Relaxed point defects in HfZrN2 (R-3m)

Each is one defect in a periodic cell, named by the atoms that it adds and removes. Nearby atoms may have rearranged, and its site needn't be the most stable one. Unless it was free, the lattice is the bulk crystal's, which may come from another functional.

One interstitial O atom (Hf16N32OZr16), relaxed in PBEsol with the lattice free:
65
Lattice="-6.4312 -3.7131 -5.2613 0 -7.4262 5.2613 -6.4313 3.7131 5.2613" pbc="T T T"
Zr -7.995 -4.665 -2.617
N -6.416 -9.276 -1.281
N -8.034 -6.477 -1.284
N -4.815 -6.501 -1.267
N -6.445 -3.725 -1.284
N -3.212 -3.728 -1.281
N -11.232 -0.939 -1.284
N -8.055 -0.939 -1.284
N -4.803 -0.919 -1.255
N -1.621 -0.919 -1.255
N -9.643 -3.714 -1.015
Hf -8.023 -8.34 -0.021
Hf -9.643 -5.58 0.019
Hf -6.424 -5.573 -0.005
Hf -11.26 -2.781 0.019
Hf -8.027 -2.781 0.019
Hf -4.827 -2.804 -0.021
N -7.809 -10.081 1.185
N -3.212 -2.119 1.185
N -6.416 -7.421 1.257
N -4.819 -4.655 1.257
N -8.03 -4.645 1.277
N -9.643 -1.851 1.277
N -6.41 -1.847 1.278
O -3.212 -0.001 1.975
Zr -6.401 -9.268 2.632
Zr -9.643 -9.237 2.644
Zr -11.248 -6.496 2.63
Zr -8.039 -6.496 2.63
Zr -4.814 -6.502 2.628
Zr -12.855 -3.712 2.63
Zr -9.643 -3.714 2.644
Zr -6.431 -3.712 2.63
Zr -3.212 -3.745 2.632
Zr -4.86 -0.952 2.644
Zr -11.251 -0.933 2.63
Zr -8.036 -0.933 2.63
N -9.643 -5.565 3.994
N -6.44 -5.563 3.98
N -3.212 -5.59 4.006
N -8.04 -2.788 3.994
N -4.821 -2.764 3.977
N -6.41 -0.012 3.977
Hf -12.84 -7.424 5.24
Hf -6.447 -7.424 5.24
Hf -3.212 -7.427 5.224
Hf -11.236 -4.633 5.247
Hf -8.051 -4.633 5.247
Hf -4.832 -4.627 5.24
Hf -9.643 -1.875 5.247
Hf -8.029 0.909 5.24
Hf -9.643 -7.422 5.256
Hf -6.432 -1.859 5.256
N -5.047 -6.368 6.446
N -11.241 -6.492 6.519
N -8.046 -6.492 6.519
N -9.643 -3.714 6.52
N -6.439 -3.708 6.519
N -3.212 -3.734 6.539
N -8.036 -0.942 6.519
N -4.825 -0.932 6.538
N -6.446 1.866 6.539
Zr -9.643 -5.564 7.89
Zr -6.455 -5.555 7.893
Zr -8.041 -2.789 7.89
